Relaxed structures from a DFT study of Zn at the Σ5 (001) twist grain boundary in fcc Rh

They can include metastable forms and reference structures, such as a clean host or a free molecule. Learned potentials proposed many of the starting structures, and made any amorphous part.

A periodic cell (Rh149Zn), relaxed in r2SCAN with the first 20 atoms held:
150
Lattice="6.0093 6.0093 0 -6.0093 6.0093 0 -1.7949 2.9904 29.013" pbc="T T T"
Rh 1.199 3.612 0.053
Rh 1.199 9.621 0.053
Rh -1.803 6.61 1.849
Rh 4.206 6.611 1.849
Rh 0.623 1.818 2.097
Rh -0.586 4.186 2.097
Rh -4.228 5.393 2.096
Rh 1.781 5.392 2.096
Rh 0.623 7.827 2.097
Rh -3.02 9.035 2.098
Rh 2.989 9.035 2.098
Rh -0.586 10.195 2.097
Rh -1.814 4.178 28.816
Rh -4.18 5.386 28.814
Rh -3.021 7.82 28.818
Rh 2.988 7.82 28.818
Rh -5.389 9.029 28.817
Rh 0.62 9.029 28.817
Rh -1.814 10.187 28.816
Rh -4.18 11.394 28.814
Rh -1.208 2.392 3.914
Rh -2.403 4.823 3.916
Rh 3.607 4.822 3.917
Rh -0.015 6.013 3.917
Rh -3.597 7.208 3.916
Rh 2.412 7.207 3.916
Rh -1.207 8.401 3.914
Rh -0.014 12.022 3.917
Rh 1.202 3.607 3.955
Rh 1.201 9.616 3.955
Rh 0.596 1.797 5.829
Rh -0.612 4.211 5.828
Rh -4.208 5.417 5.834
Rh 1.801 5.418 5.834
Rh -1.806 6.611 5.829
Rh 4.203 6.612 5.828
Rh 0.595 7.807 5.83
Rh -3.001 9.014 5.828
Rh 3.008 9.014 5.827
Rh -0.612 10.22 5.829
Rh -1.201 2.408 7.726
Rh 1.191 3.609 7.734
Rh -2.416 4.804 7.729
Rh -0.006 6.012 7.73
Rh -3.605 7.219 7.731
Rh 2.404 7.22 7.73
Rh -1.203 8.416 7.728
Rh 1.19 9.618 7.734
Rh -2.416 10.816 7.73
Rh -0.006 12.022 7.73
Rh -0.607 4.216 9.634
Rh -4.213 5.412 9.634
Rh 1.794 5.414 9.632
Rh -1.813 6.605 9.626
Rh 4.197 6.609 9.628
Rh -5.409 7.814 9.631
Rh 0.6 7.816 9.63
Rh -3.021 9.021 9.632
Rh 2.989 9.019 9.633
Rh -0.608 10.231 9.632
Rh -1.216 2.404 11.507
Rh -2.426 4.815 11.544
Rh 0.005 6.009 11.548
Rh -3.62 7.205 11.539
Rh 2.39 7.2 11.544
Rh -1.213 8.417 11.502
Rh 1.195 9.63 11.547
Rh -2.421 10.827 11.541
Rh 0.006 12.023 11.547
Rh 1.19 3.629 11.554
Rh -0.65 4.196 13.376
Rh -1.793 6.636 13.353
Rh 4.22 6.633 13.359
Rh -5.428 7.846 13.369
Rh 0.57 7.832 13.361
Rh -2.997 9.005 13.35
Rh 3.008 8.986 13.366
Rh -0.635 10.204 13.368
Rh -4.214 5.406 13.594
Rh 1.778 5.403 13.615
Rh -1.181 2.385 15.419
Rh -1.178 8.383 15.416
Zn 0.052 4.844 15.644
Rh -2.413 5.957 15.633
Rh 1.26 7.207 15.642
Rh -2.406 11.973 15.65
Rh -4.777 7.185 15.654
Rh -3.599 9.618 15.654
Rh 2.405 9.627 15.667
Rh 0.034 10.825 15.66
Rh -1.778 4.183 17.472
Rh -4.189 5.404 17.514
Rh 1.817 5.394 17.512
Rh -0.586 6.613 17.473
Rh -2.974 7.795 17.461
Rh 3.037 7.801 17.469
Rh -5.406 8.996 17.468
Rh 0.606 8.993 17.472
Rh -1.789 10.182 17.47
Rh -0.592 12.624 17.471
Rh -1.185 2.393 19.384
Rh 0.006 4.792 19.377
Rh -2.376 5.997 19.382
Rh -4.791 7.197 19.394
Rh 1.21 7.201 19.381
Rh -1.193 8.406 19.388
Rh -3.595 9.594 19.38
Rh 2.414 9.591 19.383
Rh 0.001 10.803 19.386
Rh -2.379 12.013 19.385
Rh -1.797 4.195 21.28
Rh -4.197 5.404 21.28
Rh 1.816 5.396 21.283
Rh -0.582 6.6 21.285
Rh -2.992 7.794 21.286
Rh 3.015 7.794 21.283
Rh -5.397 9.006 21.281
Rh 0.619 9.01 21.278
Rh -1.794 10.198 21.278
Rh -0.592 12.606 21.284
Rh 0.016 4.797 23.184
Rh -2.393 5.994 23.184
Rh -4.799 7.207 23.186
Rh 1.213 7.207 23.184
Rh -7.209 8.402 23.18
Rh -1.196 8.402 23.182
Rh -3.595 9.603 23.182
Rh 2.414 9.606 23.181
Rh 0.015 10.806 23.185
Rh -2.393 12.001 23.186
Rh -1.787 4.2 25.082
Rh -4.201 5.407 25.084
Rh -0.593 6.602 25.08
Rh -2.994 7.795 25.085
Rh 3.015 7.796 25.085
Rh -5.41 9.001 25.083
Rh 0.602 9.002 25.084
Rh -1.785 10.207 25.084
Rh -4.2 11.415 25.082
Rh -0.594 12.609 25.082
Rh 0.003 4.812 26.997
Rh -2.385 6.005 26.997
Rh -4.814 7.199 26.996
Rh 1.195 7.198 26.998
Rh -7.201 8.392 26.999
Rh -1.192 8.391 26.998
Rh -3.6 9.607 26.959
Rh 2.41 9.607 26.959
Rh 0.003 10.822 26.999
Rh -2.385 12.014 26.996

A periodic cell (Rh149Zn), relaxed in r2SCAN with the first 20 atoms held:
150
Lattice="6.0093 6.0093 0 -6.0093 6.0093 0 -1.7949 2.9904 29.013" pbc="T T T"
Rh 1.199 3.612 0.053
Rh 1.199 9.621 0.053
Rh -1.803 6.61 1.849
Rh 4.206 6.611 1.849
Rh 0.623 1.818 2.097
Rh -0.586 4.186 2.097
Rh -4.228 5.393 2.096
Rh 1.781 5.392 2.096
Rh 0.623 7.827 2.097
Rh -3.02 9.035 2.098
Rh 2.989 9.035 2.098
Rh -0.586 10.195 2.097
Rh -1.814 4.178 28.816
Rh -4.18 5.386 28.814
Rh -3.021 7.82 28.818
Rh 2.988 7.82 28.818
Rh -5.389 9.029 28.817
Rh 0.62 9.029 28.817
Rh -1.814 10.187 28.816
Rh -4.18 11.394 28.814
Rh -1.205 2.393 3.915
Rh -2.399 4.824 3.916
Rh 3.609 4.824 3.916
Rh -0.011 6.014 3.917
Rh -3.595 7.208 3.917
Rh 2.415 7.209 3.917
Rh -1.205 8.402 3.914
Rh -0.012 12.024 3.917
Rh 1.204 3.608 3.954
Rh 1.204 9.618 3.954
Rh 0.602 1.8 5.829
Rh -0.607 4.213 5.828
Rh -4.203 5.42 5.834
Rh 1.807 5.42 5.834
Rh -1.801 6.613 5.829
Rh 4.208 6.614 5.83
Rh 0.601 7.809 5.828
Rh -2.995 9.016 5.827
Rh 3.014 9.017 5.828
Rh -0.607 10.223 5.828
Rh -1.193 2.411 7.727
Rh 1.2 3.612 7.734
Rh -2.409 4.809 7.729
Rh 0.002 6.015 7.73
Rh -3.596 7.224 7.73
Rh 2.412 7.224 7.731
Rh -1.192 8.419 7.726
Rh 1.197 9.622 7.734
Rh -2.408 10.818 7.729
Rh 0.002 12.026 7.731
Rh -0.597 4.224 9.632
Rh -4.206 5.417 9.634
Rh 1.805 5.419 9.632
Rh -1.803 6.612 9.626
Rh 4.208 6.613 9.625
Rh -5.395 7.819 9.632
Rh 0.61 7.818 9.634
Rh -3.007 9.025 9.633
Rh 2.998 9.025 9.631
Rh -0.598 10.233 9.633
Rh -1.201 2.415 11.502
Rh 1.209 3.626 11.542
Rh -2.408 4.824 11.539
Rh -3.604 7.204 11.547
Rh 2.4 7.207 11.548
Rh -1.204 8.426 11.507
Rh 1.208 9.641 11.548
Rh -2.414 10.832 11.544
Rh 0.014 12.029 11.545
Rh 0.023 6.024 11.553
Rh -0.611 4.201 13.352
Rh -1.772 6.631 13.368
Rh 4.222 6.643 13.358
Rh -5.422 7.848 13.369
Rh 0.588 7.863 13.377
Rh -2.982 8.999 13.357
Rh 3.03 9.004 13.353
Rh -0.631 10.217 13.367
Rh -4.208 5.417 13.595
Rh 1.797 5.431 13.616
Rh -1.216 2.376 15.415
Rh -1.208 8.388 15.419
Zn 1.254 7.156 15.641
Rh 2.366 9.62 15.637
Rh -2.393 11.954 15.639
Rh 0.017 4.796 15.656
Rh -2.415 5.972 15.654
Rh -4.787 7.173 15.657
Rh -3.637 9.613 15.651
Rh 0.028 10.809 15.666
Rh -1.807 4.171 17.463
Rh -4.199 5.387 17.514
Rh 1.805 5.391 17.512
Rh -0.604 6.606 17.466
Rh -2.987 7.8 17.471
Rh 3.022 7.79 17.472
Rh -5.426 8.994 17.472
Rh 0.59 8.981 17.474
Rh -1.8 10.178 17.468
Rh -0.607 12.61 17.47
Rh -1.193 2.392 19.387
Rh -0.008 4.793 19.379
Rh -2.405 5.989 19.392
Rh -4.808 7.203 19.387
Rh 1.2 7.199 19.379
Rh -1.197 8.392 19.384
Rh -3.598 9.586 19.384
Rh 2.404 9.582 19.382
Rh -0.011 10.802 19.383
Rh -2.399 12.006 19.38
Rh -1.806 4.19 21.285
Rh -4.197 5.395 21.28
Rh 1.803 5.392 21.283
Rh -0.595 6.595 21.285
Rh -3.005 7.798 21.279
Rh 3.007 7.789 21.281
Rh -5.415 9.001 21.278
Rh 0.602 9.004 21.28
Rh -1.806 10.201 21.283
Rh -0.591 12.597 21.282
Rh 0.007 4.792 23.186
Rh -2.4 5.991 23.187
Rh -4.806 7.204 23.185
Rh 1.203 7.203 23.184
Rh -7.216 8.397 23.182
Rh -1.206 8.399 23.179
Rh -3.605 9.601 23.182
Rh 2.406 9.6 23.182
Rh 0.01 10.803 23.184
Rh -2.4 11.998 23.183
Rh -1.791 4.196 25.087
Rh -4.205 5.405 25.084
Rh -0.599 6.601 25.08
Rh -3.001 7.794 25.082
Rh 3.01 7.792 25.081
Rh -5.414 8.999 25.084
Rh 0.597 9 25.083
Rh -1.791 10.205 25.087
Rh -4.207 11.413 25.082
Rh -0.599 12.607 25.081
Rh 0.001 4.812 26.998
Rh -2.388 6.004 26.996
Rh -4.817 7.198 26.999
Rh 1.193 7.198 26.997
Rh -7.204 8.39 26.999
Rh -1.194 8.39 26.999
Rh -3.602 9.605 26.959
Rh 2.407 9.605 26.96
Rh 0 10.82 26.997
Rh -2.388 12.013 26.997

A periodic cell (Rh149Zn), relaxed in r2SCAN with the first 20 atoms held:
150
Lattice="6.0093 6.0093 0 -6.0093 6.0093 0 -1.7949 2.9904 29.013" pbc="T T T"
Rh 1.199 3.612 0.053
Rh 1.199 9.621 0.053
Rh -1.803 6.61 1.849
Rh 4.206 6.611 1.849
Rh 0.623 1.818 2.097
Rh -0.586 4.186 2.097
Rh -4.228 5.393 2.096
Rh 1.781 5.392 2.096
Rh 0.623 7.827 2.097
Rh -3.02 9.035 2.098
Rh 2.989 9.035 2.098
Rh -0.586 10.195 2.097
Rh -1.814 4.178 28.816
Rh -4.18 5.386 28.814
Rh -3.021 7.82 28.818
Rh 2.988 7.82 28.818
Rh -5.389 9.029 28.817
Rh 0.62 9.029 28.817
Rh -1.814 10.187 28.816
Rh -4.18 11.394 28.814
Rh -1.206 2.389 3.914
Rh -2.401 4.819 3.917
Rh 3.608 4.819 3.917
Rh -0.013 6.011 3.916
Rh -3.596 7.205 3.916
Rh 2.414 7.205 3.916
Rh -1.207 8.399 3.914
Rh -0.013 12.02 3.916
Rh 1.202 3.605 3.955
Rh 1.202 9.614 3.954
Rh 0.598 1.792 5.829
Rh -0.61 4.205 5.829
Rh -4.205 5.412 5.833
Rh 1.804 5.413 5.834
Rh -1.804 6.606 5.828
Rh 4.205 6.606 5.829
Rh 0.597 7.801 5.828
Rh -2.999 9.008 5.828
Rh 3.01 9.008 5.828
Rh -0.61 10.215 5.828
Rh -1.198 2.397 7.727
Rh 1.194 3.601 7.734
Rh -2.412 4.797 7.73
Rh -0.003 6.005 7.73
Rh -3.601 7.212 7.731
Rh 2.406 7.213 7.731
Rh -1.199 8.409 7.726
Rh 1.193 9.611 7.733
Rh -2.412 10.808 7.73
Rh -0.002 12.013 7.73
Rh -0.604 4.207 9.63
Rh -4.209 5.405 9.634
Rh 1.799 5.402 9.632
Rh -1.808 6.596 9.627
Rh 4.201 6.596 9.627
Rh -5.402 7.804 9.631
Rh 0.603 7.804 9.632
Rh -3.014 9.011 9.634
Rh 2.991 9.011 9.633
Rh -0.603 10.217 9.632
Rh -1.206 2.395 11.503
Rh -2.416 4.803 11.544
Rh 0.011 6 11.544
Rh -3.611 7.187 11.545
Rh 2.396 7.192 11.54
Rh -1.203 8.402 11.506
Rh 1.2 9.623 11.549
Rh 0.006 12.008 11.539
Rh 1.205 3.612 11.55
Rh -2.425 10.807 11.552
Rh -0.619 4.179 13.359
Rh -1.775 6.614 13.367
Rh 4.215 6.62 13.352
Rh -5.433 7.827 13.356
Rh 0.579 7.831 13.36
Rh -2.991 8.968 13.373
Rh 3.019 8.982 13.366
Rh -0.634 10.199 13.368
Rh -4.204 5.4 13.594
Rh 1.81 5.387 13.616
Rh -1.178 2.413 15.415
Rh -1.188 8.421 15.419
Rh 0 4.851 15.643
Rh -4.761 7.187 15.634
Rh 1.242 7.193 15.648
Zn -3.65 9.651 15.641
Rh -2.421 5.996 15.664
Rh 2.391 9.633 15.659
Rh 0.023 10.834 15.657
Rh -2.41 12.009 15.655
Rh -1.788 4.196 17.471
Rh -4.205 5.41 17.514
Rh 1.811 5.407 17.513
Rh -0.594 6.629 17.467
Rh -2.984 7.825 17.472
Rh 3.033 7.812 17.471
Rh -5.416 9.016 17.474
Rh 0.593 9.007 17.472
Rh -1.79 10.201 17.467
Rh -0.588 12.635 17.463
Rh -1.199 2.397 19.387
Rh 0.004 4.803 19.38
Rh -2.384 6.007 19.383
Rh -4.798 7.224 19.383
Rh 1.204 7.22 19.386
Rh -1.194 8.414 19.384
Rh -3.594 9.607 19.377
Rh 2.414 9.604 19.386
Rh 0.009 10.82 19.392
Rh -2.387 12.016 19.379
Rh -1.803 4.211 21.278
Rh -4.206 5.406 21.28
Rh 1.813 5.408 21.283
Rh -0.588 6.607 21.288
Rh -2.997 7.804 21.28
Rh 3.019 7.807 21.278
Rh -5.402 9.018 21.28
Rh 0.61 9.01 21.28
Rh -1.798 10.214 21.28
Rh -0.588 12.619 21.29
Rh 0.012 4.806 23.183
Rh -2.398 6.001 23.184
Rh -4.802 7.214 23.185
Rh 1.21 7.214 23.185
Rh -7.209 8.412 23.182
Rh -1.201 8.409 23.179
Rh -3.599 9.612 23.181
Rh 2.411 9.611 23.182
Rh 0.012 10.812 23.187
Rh -2.395 12.011 23.185
Rh -1.789 4.205 25.084
Rh -4.203 5.412 25.084
Rh -0.596 6.606 25.085
Rh -2.998 7.8 25.081
Rh 3.013 7.801 25.082
Rh -5.411 9.009 25.083
Rh 0.6 9.006 25.084
Rh -1.788 10.211 25.083
Rh -4.202 11.421 25.082
Rh -0.596 12.616 25.084
Rh 0.002 4.815 26.999
Rh -2.386 6.008 26.996
Rh -4.815 7.202 26.998
Rh 1.194 7.201 26.997
Rh -7.202 8.395 26.998
Rh -1.194 8.394 26.999
Rh -3.601 9.609 26.959
Rh 2.409 9.609 26.96
Rh 0.002 10.824 26.998
Rh -2.386 12.017 26.997

A periodic cell (Rh149Zn), relaxed in r2SCAN with the first 20 atoms held:
150
Lattice="6.0093 6.0093 0 -6.0093 6.0093 0 -1.7949 2.9904 29.013" pbc="T T T"
Rh 1.199 3.612 0.053
Rh 1.199 9.621 0.053
Rh -1.803 6.61 1.849
Rh 4.206 6.611 1.849
Rh 0.623 1.818 2.097
Rh -0.586 4.186 2.097
Rh -4.228 5.393 2.096
Rh 1.781 5.392 2.096
Rh 0.623 7.827 2.097
Rh -3.02 9.035 2.098
Rh 2.989 9.035 2.098
Rh -0.586 10.195 2.097
Rh -1.814 4.178 28.816
Rh -4.18 5.386 28.814
Rh -3.021 7.82 28.818
Rh 2.988 7.82 28.818
Rh -5.389 9.029 28.817
Rh 0.62 9.029 28.817
Rh -1.814 10.187 28.816
Rh -4.18 11.394 28.814
Rh -1.204 2.39 3.914
Rh -2.399 4.821 3.917
Rh 3.611 4.821 3.917
Rh -0.011 6.011 3.917
Rh -3.593 7.206 3.917
Rh 2.416 7.205 3.916
Rh -1.204 8.401 3.914
Rh -0.01 12.021 3.917
Rh 1.205 3.606 3.954
Rh 1.205 9.615 3.954
Rh 0.604 1.794 5.828
Rh -0.605 4.207 5.827
Rh -4.2 5.416 5.834
Rh 1.809 5.415 5.834
Rh -1.799 6.608 5.83
Rh 4.21 6.609 5.829
Rh 0.603 7.803 5.828
Rh -2.994 9.011 5.829
Rh 3.015 9.011 5.828
Rh -0.605 10.217 5.829
Rh -1.191 2.401 7.726
Rh 1.201 3.605 7.733
Rh -2.405 4.8 7.729
Rh 0.004 6.007 7.731
Rh -3.594 7.216 7.731
Rh 2.414 7.216 7.731
Rh -1.189 8.412 7.727
Rh 1.201 9.614 7.733
Rh -2.405 10.81 7.73
Rh 0.004 12.018 7.73
Rh -0.594 4.211 9.633
Rh -4.202 5.41 9.634
Rh 1.81 5.408 9.632
Rh -1.798 6.599 9.627
Rh 4.21 6.603 9.628
Rh -5.393 7.81 9.632
Rh 0.616 7.808 9.632
Rh -3.005 9.013 9.63
Rh 3.004 9.016 9.631
Rh -0.593 10.224 9.631
Rh -1.192 2.405 11.507
Rh 1.214 3.619 11.547
Rh -2.409 4.809 11.547
Rh 0.018 6.005 11.542
Rh -3.6 7.198 11.544
Rh -1.194 8.412 11.502
Rh 1.216 9.623 11.542
Rh -2.407 10.823 11.547
Rh 0.023 12.017 11.545
Rh 2.414 7.189 11.552
Rh -0.619 4.188 13.36
Rh -1.773 6.627 13.367
Rh 4.252 6.625 13.375
Rh -5.412 7.845 13.37
Rh 0.593 7.825 13.353
Rh -2.974 8.999 13.358
Rh 3.025 8.985 13.366
Rh -0.614 10.195 13.353
Rh -4.198 5.412 13.594
Rh 1.827 5.413 13.616
Rh -1.214 2.404 15.42
Rh -1.217 8.424 15.415
Rh -3.654 9.6 15.643
Rh 0.022 10.847 15.636
Zn -2.444 11.96 15.641
Rh 0.014 4.834 15.652
Rh -2.426 5.981 15.658
Rh -4.8 7.179 15.663
Rh 1.203 7.189 15.652
Rh 2.383 9.62 15.657
Rh -1.802 4.182 17.472
Rh -4.213 5.394 17.514
Rh 1.799 5.404 17.512
Rh -0.605 6.625 17.47
Rh -2.999 7.814 17.471
Rh 3.012 7.811 17.468
Rh -5.431 9.004 17.47
Rh 0.581 9.012 17.463
Rh -1.808 10.194 17.473
Rh -0.617 12.623 17.471
Rh -1.207 2.395 19.384
Rh -0.016 4.796 19.385
Rh -2.396 6.006 19.386
Rh -4.808 7.215 19.384
Rh 1.201 7.213 19.381
Rh -1.199 8.401 19.388
Rh -3.604 9.605 19.379
Rh 2.397 9.611 19.392
Rh -0.019 10.812 19.382
Rh -2.4 12.017 19.377
Rh -1.802 4.203 21.28
Rh -4.207 5.396 21.28
Rh 1.8 5.404 21.283
Rh -0.599 6.611 21.282
Rh -3.014 7.797 21.278
Rh 3.003 7.802 21.281
Rh -5.41 9.013 21.282
Rh 0.597 9.013 21.286
Rh -1.811 10.209 21.281
Rh -0.597 12.614 21.284
Rh 0.005 4.802 23.185
Rh -2.404 5.997 23.185
Rh -4.809 7.209 23.184
Rh 1.199 7.212 23.185
Rh -7.217 8.407 23.18
Rh -1.211 8.407 23.182
Rh -3.608 9.607 23.181
Rh 2.404 9.607 23.183
Rh 0.005 10.81 23.184
Rh -2.404 12.007 23.184
Rh -1.793 4.202 25.084
Rh -4.207 5.409 25.084
Rh -0.602 6.604 25.082
Rh -3.003 7.798 25.082
Rh 3.009 7.799 25.081
Rh -5.416 9.005 25.087
Rh 0.594 9.005 25.087
Rh -1.795 10.21 25.083
Rh -4.208 11.421 25.082
Rh -0.6 12.612 25.08
Rh -0.001 4.814 26.997
Rh -2.389 6.007 26.997
Rh -4.818 7.2 26.997
Rh 1.191 7.2 26.998
Rh -7.206 8.392 26.999
Rh -1.196 8.393 26.997
Rh -3.602 9.608 26.96
Rh 2.407 9.607 26.959
Rh -0.001 10.823 26.998
Rh -2.389 12.016 26.997

A periodic cell (Rh149Zn), relaxed in r2SCAN with the first 20 atoms held:
150
Lattice="6.0093 6.0093 0 -6.0093 6.0093 0 -1.7949 2.9904 29.013" pbc="T T T"
Rh 1.199 3.612 0.053
Rh 1.199 9.621 0.053
Rh -1.803 6.61 1.849
Rh 4.206 6.611 1.849
Rh 0.623 1.818 2.097
Rh -0.586 4.186 2.097
Rh -4.228 5.393 2.096
Rh 1.781 5.392 2.096
Rh 0.623 7.827 2.097
Rh -3.02 9.035 2.098
Rh 2.989 9.035 2.098
Rh -0.586 10.195 2.097
Rh -1.814 4.178 28.816
Rh -4.18 5.386 28.814
Rh -3.021 7.82 28.818
Rh 2.988 7.82 28.818
Rh -5.389 9.029 28.817
Rh 0.62 9.029 28.817
Rh -1.814 10.187 28.816
Rh -4.18 11.394 28.814
Rh -1.208 2.394 3.915
Rh -2.401 4.824 3.916
Rh 3.61 4.822 3.918
Rh -0.014 6.013 3.917
Rh -3.595 7.209 3.917
Rh 2.413 7.206 3.918
Rh -1.206 8.402 3.914
Rh -0.013 12.025 3.918
Rh 1.202 3.608 3.952
Rh 1.203 9.618 3.952
Rh 0.598 1.8 5.83
Rh -0.612 4.212 5.828
Rh -4.206 5.422 5.832
Rh 1.803 5.418 5.835
Rh -1.804 6.613 5.829
Rh 4.205 6.614 5.83
Rh 0.599 7.807 5.827
Rh -2.996 9.016 5.829
Rh 3.009 9.017 5.828
Rh -0.609 10.222 5.829
Rh -1.199 2.41 7.728
Rh 1.194 3.61 7.731
Rh -2.419 4.811 7.733
Rh -0.005 6.007 7.732
Rh -3.599 7.229 7.734
Rh 2.406 7.223 7.731
Rh -1.19 8.417 7.731
Rh 1.194 9.622 7.73
Rh -2.413 10.817 7.731
Rh -0.001 12.025 7.731
Rh -0.598 4.225 9.63
Rh -4.203 5.411 9.628
Rh 1.802 5.42 9.632
Rh -1.807 6.607 9.623
Rh 4.2 6.611 9.632
Rh -5.408 7.814 9.635
Rh 0.596 7.823 9.623
Rh -3.018 9.019 9.632
Rh 2.994 9.019 9.635
Rh -0.606 10.237 9.632
Rh -1.206 2.411 11.5
Rh 1.201 3.632 11.546
Rh -2.424 4.817 11.541
Rh 0.014 6.014 11.541
Rh -3.616 7.209 11.541
Rh 2.397 7.205 11.545
Rh -1.198 8.423 11.499
Rh -2.415 10.838 11.54
Rh 0.012 12.03 11.539
Rh 1.195 9.639 11.553
Rh -2.981 9.01 13.347
Rh -0.634 4.198 13.363
Rh -1.787 6.638 13.355
Zn 4.253 6.655 13.372
Rh 0.586 7.838 13.358
Rh -5.403 7.864 13.371
Rh 3.019 9.016 13.357
Rh -0.641 10.2 13.378
Rh -4.225 5.425 13.596
Rh 1.793 5.423 13.594
Rh -1.204 2.372 15.397
Rh -1.199 8.396 15.417
Rh -2.411 5.965 15.646
Rh 1.239 7.181 15.643
Rh -3.632 9.608 15.645
Rh -2.411 11.962 15.639
Rh 0.026 4.814 15.657
Rh -4.784 7.171 15.65
Rh 2.397 9.613 15.661
Rh 0.029 10.82 15.661
Rh -1.791 4.177 17.472
Rh -4.199 5.389 17.51
Rh 1.807 5.387 17.506
Rh -0.595 6.608 17.465
Rh -2.985 7.796 17.468
Rh 3.033 7.792 17.461
Rh -5.414 8.99 17.469
Rh 0.6 8.99 17.474
Rh -1.793 10.181 17.467
Rh -0.598 12.616 17.463
Rh -1.192 2.385 19.384
Rh 0.001 4.789 19.382
Rh -2.385 5.995 19.382
Rh -4.8 7.2 19.386
Rh 1.207 7.201 19.385
Rh -1.194 8.397 19.383
Rh -3.597 9.589 19.382
Rh 2.414 9.589 19.383
Rh -0.003 10.799 19.384
Rh -2.389 12.005 19.381
Rh -1.8 4.192 21.281
Rh -4.199 5.392 21.283
Rh 1.811 5.394 21.285
Rh -0.587 6.596 21.286
Rh -2.997 7.79 21.281
Rh 3.012 7.792 21.281
Rh -5.402 9.004 21.282
Rh 0.607 9.004 21.281
Rh -1.801 10.201 21.281
Rh -0.588 12.605 21.286
Rh 0.013 4.794 23.186
Rh -2.396 5.99 23.185
Rh -4.802 7.204 23.184
Rh 1.208 7.205 23.185
Rh -7.21 8.4 23.18
Rh -1.202 8.399 23.181
Rh -3.599 9.601 23.183
Rh 2.41 9.601 23.183
Rh 0.012 10.803 23.185
Rh -2.396 12 23.185
Rh -1.788 4.197 25.084
Rh -4.203 5.405 25.084
Rh -0.596 6.6 25.081
Rh -2.997 7.794 25.082
Rh 3.013 7.794 25.082
Rh -5.411 9 25.084
Rh 0.599 9 25.084
Rh -1.788 10.206 25.084
Rh -4.203 11.415 25.084
Rh -0.596 12.609 25.081
Rh 0.002 4.812 26.998
Rh -2.386 6.004 26.997
Rh -4.815 7.198 26.997
Rh 1.194 7.198 26.997
Rh -7.202 8.391 26.999
Rh -1.193 8.391 26.999
Rh -3.6 9.606 26.959
Rh 2.409 9.606 26.96
Rh 0.001 10.821 26.998
Rh -2.386 12.014 26.997
